Relaxed crystal structures

LaRh5As2 (Immm), relaxed in r2SCAN:
{"group": "Immm", "cell": {"a": 3.97, "b": 6.968, "c": 9.702}, "sites": [["La", "2a", 0, 0, 0], ["Rh", "2d", 0.5, 0, 0.5], ["Rh", "8l", 0, 0.1963, 0.354], ["As", "4j", 0.5, 0, 0.257]]}

LaRh3Zn2 (P6/mmm), relaxed in r2SCAN:
{"group": "P6/mmm", "cell": {"a": 5.503, "c": 3.952}, "sites": [["La", "1a", 0, 0, 0], ["Rh", "3g", 0.5, 0, 0.5], ["Zn", "2c", "1/3", "2/3", 0]]}

LaHfRh (I4/mmm), relaxed in r2SCAN:
{"group": "I4/mmm", "cell": {"a": 4.552, "c": 13.954}, "sites": [["La", "4e", 0, 0, 0.3127], ["Hf", "4c", 0, 0.5, 0], ["Rh", "4e", 0, 0, 0.1108]]}
